Relaxed point defects in Ta3Li11O12F2 (C2/m)

Each is one defect in a periodic cell, named by the atoms that it adds and removes. Nearby atoms may have rearranged, and its site needn't be the most stable one. Unless it was free, the lattice is the bulk crystal's, which may come from another functional.

One interstitial H atom (F8HLi44O48Ta12, charge +1), loosely relaxed in r2SCAN+rVV10:
113
Lattice="7.4544 6.0835 0.0443 4.5332 -4.0557 -8.0094 -2.9212 6.0835 -8.0537" pbc="T T T"
O 4.571 3.974 -15.3
Li 7.397 6.085 -14.834
O 2.715 2.021 -14.378
H 3.465 2.627 -14.407
Li 2.667 4.252 -14.158
Ta 5.591 4.055 -13.716
O 5.723 6.076 -13.726
Li 1.14 2.041 -13.16
F 1.074 4.063 -13.179
F 8.553 6.103 -13.152
O 4.037 4.037 -12.635
Li 3.769 6.095 -12.544
Li 3.844 1.995 -12.325
O 6.793 4.051 -12.017
Li 6.799 6.088 -12.012
O 6.804 8.109 -12.023
Li 2.381 -0.002 -11.514
Li 2.412 4.046 -11.474
O 2.109 6.084 -11.458
O 2.107 2.025 -11.412
O 9.546 4.056 -11.394
Li 5.01 -0.034 -10.865
F 5.063 2.022 -10.861
Li 5.002 4.075 -10.859
F 5.055 6.088 -10.89
Li 5 8.115 -10.868
O 0.411 4.057 -10.36
Ta 0.574 6.083 -10.389
Ta 0.56 2.03 -10.337
O 7.868 2.024 -10.305
Ta 8.016 4.059 -10.294
O 7.865 6.083 -10.31
Li 3.351 2.032 -9.783
Li 10.81 4.1 -9.823
Li 3.371 6.086 -9.827
O 3.45 -0.005 -9.621
O 3.457 4.056 -9.619
O 3.456 8.121 -9.618
O 6.2 -0.01 -9.152
Li 6.21 2.029 -9.186
O 6.203 4.058 -9.157
O -1.261 6.077 -9.177
Li 6.217 6.086 -9.18
O 6.199 8.118 -9.155
Li 6.215 10.141 -9.179
O 1.55 6.077 -8.785
O 1.524 2.029 -8.737
O 8.988 4.047 -8.704
Li 1.689 -0.001 -8.584
Li 1.711 4.051 -8.587
Li 1.696 8.1 -8.587
Li 9.082 2.021 -8.537
O 4.539 -2.045 -7.992
Ta 4.529 0.013 -8.018
O 4.528 2.026 -8.015
Ta 4.534 4.06 -8.005
O 4.536 6.092 -8.005
Ta 4.533 8.108 -8.009
O 4.536 10.169 -8
Li 0.083 5.986 -7.632
Li 7.368 -0.002 -7.432
Li 7.37 4.051 -7.439
Li 7.373 8.122 -7.438
O 7.551 2.024 -7.274
O 0.093 4.062 -7.316
O 7.535 6.085 -7.288
O 2.862 0 -6.866
O 2.87 4.058 -6.858
O 2.855 8.114 -6.862
Li 2.852 -2.028 -6.842
Li 2.853 2.031 -6.832
O 10.352 2.023 -6.831
Li 2.881 6.083 -6.801
O 5.606 0.025 -6.398
O 5.617 4.053 -6.4
O 5.61 8.122 -6.4
Li 5.692 2.03 -6.188
Li -1.741 4.031 -6.216
Li 5.7 6.085 -6.198
O 1.198 2.027 -5.711
Ta 8.5 2.033 -5.665
Ta 1.056 4.051 -5.709
O 8.656 4.053 -5.672
O 1.208 6.075 -5.702
Ta 8.5 6.082 -5.695
Li 4.05 0.046 -5.156
F 4.003 2.032 -5.131
Li 4.072 4.044 -5.147
F 4.016 6.085 -5.129
Li 4.071 8.122 -5.146
O 6.969 2.033 -4.585
O -0.482 4.056 -4.617
O 6.965 6.085 -4.6
Li 6.659 4.063 -4.528
Li 6.665 8.109 -4.517
O 2.263 0.002 -4.006
Li 2.259 2.028 -4.002
O 2.267 4.051 -4
Li 9.714 4.054 -3.961
Li 2.286 6.077 -4.006
Li 5.319 2.035 -3.463
Li 5.28 6.085 -3.52
O 5.021 4.053 -3.379
F 0.519 2.014 -2.865
Li 7.941 6.084 -2.872
F 7.974 4.067 -2.831
O 3.332 2.02 -2.301
Ta 3.485 4.05 -2.291
Li 6.282 4.008 -1.813
O 6.354 6.091 -1.613
Li 1.699 2.016 -1.136
O 4.442 4.047 -0.687
Ta 7.38 6.082 -0.065

One interstitial H atom (F8HLi44O48Ta12, charge -1), loosely relaxed in r2SCAN+rVV10:
113
Lattice="7.4544 6.0835 0.0443 4.5332 -4.0557 -8.0094 -2.9212 6.0835 -8.0537" pbc="T T T"
Ta 1.621 2.033 -16.058
O 4.619 4.051 -15.33
Li 7.356 6.082 -14.899
O 2.705 2.024 -14.448
Li 2.77 4.055 -14.232
Ta 5.588 4.031 -13.729
O 5.743 6.073 -13.72
Li 1.161 2.015 -13.197
F 1.085 4.053 -13.187
F 8.559 6.085 -13.136
Li 3.785 1.991 -12.581
O 4.052 4.061 -12.648
Li 3.741 6.082 -12.588
Li 6.781 2.057 -11.976
O 6.815 4.065 -12.015
Li 6.814 6.08 -12.015
O 6.823 8.106 -12.003
Li 2.443 -0.012 -11.516
Li 2.439 4.054 -11.493
O 2.118 2.028 -11.432
O 9.567 4.051 -11.393
O 2.108 6.063 -11.427
Li 4.992 0.018 -10.864
F 5.06 2.06 -10.866
Li 5.024 4.078 -10.891
F 5.077 6.097 -10.899
Li 5.015 8.11 -10.873
Ta 0.579 2.029 -10.351
O 0.423 4.055 -10.352
Ta 0.56 6.096 -10.368
O 7.897 2.051 -10.271
Ta 8.034 4.06 -10.293
O 7.888 6.094 -10.3
Li 3.396 2.033 -9.854
Li 3.391 6.1 -9.861
Li 10.846 4.057 -9.794
O 3.478 4.056 -9.689
O 3.458 -0.003 -9.613
O 3.455 8.119 -9.63
Li 6.219 2.039 -9.166
Li -1.193 4.058 -9.176
O 6.237 4.065 -9.187
O -1.244 6.079 -9.196
O 6.224 8.125 -9.158
O 6.206 0.006 -9.107
Li 6.279 6.089 -9.118
O 1.519 6.114 -8.761
O 1.545 2.024 -8.731
O 9.003 4.059 -8.692
Li 1.691 -0.019 -8.584
Li 1.683 4.101 -8.62
Li 1.693 8.124 -8.59
Li 9.156 2.027 -8.538
O 4.576 6.117 -8.052
O 4.53 -2.028 -7.997
Ta 4.525 0.017 -7.988
O 4.505 2.036 -8.013
Ta 4.517 4.089 -8.047
Ta 4.542 8.125 -8.023
O 4.546 10.145 -8.014
Li -0.059 6.044 -7.464
Li 7.372 -0.005 -7.425
Li 7.356 4.028 -7.443
Li 7.342 8.109 -7.416
O 7.54 2.021 -7.271
O 0.141 4.028 -7.318
O 7.507 6.016 -7.312
O 2.872 4.257 -7.062
Li 2.688 2.03 -7.05
Li 2.832 -2.021 -6.852
O 2.836 0.024 -6.856
Li 2.833 6.139 -6.898
O 2.86 8.125 -6.878
O 10.326 2.022 -6.814
O 5.613 -0.009 -6.389
O 5.589 4.038 -6.423
O 5.58 8.101 -6.398
Li 5.696 2.034 -6.187
Li -1.695 4.051 -6.211
Li 5.652 6.06 -6.183
O 0.867 1.903 -5.719
Ta 8.512 2.014 -5.671
Ta 1.133 4.02 -5.697
O 8.658 4.014 -5.666
O 1.218 6.101 -5.703
Ta 8.432 6.07 -5.676
H 2.526 2.986 -5.522
Li 4.056 0.017 -5.143
Li 4.083 4.035 -5.147
F 4 6.069 -5.131
Li 4.062 8.123 -5.144
F 4.201 1.957 -5.025
O 6.988 2.021 -4.574
O -0.453 4.04 -4.606
O 6.913 5.981 -4.568
Li 6.654 8.108 -4.557
Li 6.655 4.025 -4.501
Li 2.27 -2.028 -4.013
O 2.248 0.007 -4.013
Li 2.178 2.029 -3.971
O 2.208 4.18 -3.823
Li 5.33 2.024 -3.459
O 5.012 4.05 -3.364
Li 5.314 6.074 -3.445
F 0.541 2.006 -2.851
F 7.995 4.043 -2.82
Li 7.911 6.053 -2.817
O 3.321 2.035 -2.296
Ta 3.477 4.067 -2.285
Li 6.294 4.057 -1.774
O 6.38 6.081 -1.561
Li 1.703 2.034 -1.117
O 4.455 4.061 -0.661

One interstitial H atom (F8HLi44O48Ta12, atomic moments summing to 0.8 μB), loosely relaxed in r2SCAN+rVV10:
113
Lattice="7.4544 6.0835 0.0443 4.5332 -4.0557 -8.0094 -2.9212 6.0835 -8.0537" pbc="T T T"
O 4.617 4.053 -15.332
Li 7.362 6.079 -14.887
O 2.698 2.024 -14.448
Li 2.764 4.055 -14.228
Ta 5.585 4.045 -13.729
O 5.733 6.078 -13.721
Li 1.15 2.016 -13.201
F 1.081 4.056 -13.183
F 8.55 6.079 -13.137
Li 3.75 2.015 -12.585
O 4.046 4.057 -12.645
Li 3.737 6.084 -12.578
Li -0.647 4.053 -12.061
Li 6.787 2.043 -11.992
O 6.805 4.056 -12.017
Li 6.802 6.077 -12.013
O 6.809 8.107 -12.007
Li 2.414 -0.008 -11.514
Li 2.414 4.055 -11.5
O 2.107 2.025 -11.435
O 9.564 4.051 -11.393
O 2.098 6.087 -11.438
Li 4.988 0.01 -10.861
F 5.064 2.035 -10.884
Li 5.009 4.071 -10.887
F 5.063 6.088 -10.9
Li 5.005 8.103 -10.872
Ta 0.565 2.025 -10.356
O 0.422 4.055 -10.352
Ta 0.562 6.087 -10.351
O 7.882 2.032 -10.292
Ta 8.027 4.052 -10.305
O 7.879 6.084 -10.307
Li 3.393 2.027 -9.865
Li 10.84 4.055 -9.788
Li 3.388 6.09 -9.85
O 3.463 4.055 -9.651
O 3.456 -0.001 -9.615
O 3.455 8.115 -9.624
Li 6.222 2.025 -9.175
O 6.218 4.058 -9.173
O -1.246 6.08 -9.194
O 6.214 8.115 -9.156
Li 6.238 10.137 -9.155
O 6.209 0 -9.128
Li 6.261 6.087 -9.132
O 1.532 2.023 -8.742
O 8.989 4.054 -8.7
O 1.528 6.091 -8.75
Li 1.689 -0.028 -8.6
Li 1.686 4.08 -8.618
Li 1.699 8.11 -8.582
Li 9.156 2.034 -8.534
O 4.536 -2.027 -7.996
Ta 4.533 0.001 -8
O 4.52 2.031 -8.019
Ta 4.543 4.06 -8.039
Ta -2.916 6.081 -8.048
O 4.55 6.093 -8.029
Ta 4.537 8.111 -8.016
O 4.54 10.14 -8.011
Li -0.077 6.066 -7.474
Li 7.37 0.001 -7.422
Li 7.373 4.041 -7.441
Li 7.35 8.108 -7.43
O 7.541 2.025 -7.275
O 0.111 4.044 -7.32
O 7.529 6.055 -7.293
Li 2.67 2 -7.135
O 2.866 4.128 -6.957
O 2.848 0.008 -6.867
Li 2.831 6.103 -6.896
O 2.862 8.112 -6.871
Li 2.845 -2.032 -6.846
O 10.321 2.024 -6.815
O 5.604 0.008 -6.386
O 5.61 4.055 -6.416
O 5.606 8.107 -6.401
Li 5.689 2.04 -6.194
Li -1.746 4.051 -6.224
Li 5.69 6.083 -6.198
O 1.064 1.971 -5.723
Ta 8.505 2.017 -5.673
O 8.654 4.036 -5.664
Ta 1.074 4.051 -5.712
O 1.207 6.086 -5.709
Ta 8.481 6.064 -5.68
H 2.699 3.012 -5.447
Li 4.066 8.117 -5.15
Li 4.047 0.006 -5.147
F 4.042 2.043 -5.088
Li 4.167 4.168 -5.129
F 4.012 6.083 -5.132
O 6.969 2.028 -4.584
O -0.471 4.048 -4.623
O 6.948 6.046 -4.581
Li 6.655 8.102 -4.553
Li 6.696 4.043 -4.485
O 2.255 0.003 -4.003
Li 2.123 2 -3.888
O 2.236 4.106 -3.912
Li 5.327 2.033 -3.441
O 5.028 4.058 -3.363
Li 5.34 6.087 -3.427
F 0.522 2.018 -2.858
F 7.985 4.049 -2.831
Li 7.915 6.061 -2.813
O 3.329 2.031 -2.286
Ta 3.491 4.058 -2.27
Li 6.305 4.055 -1.771
O 6.379 6.082 -1.561
Li 1.723 2.027 -1.088
O 4.457 4.057 -0.664
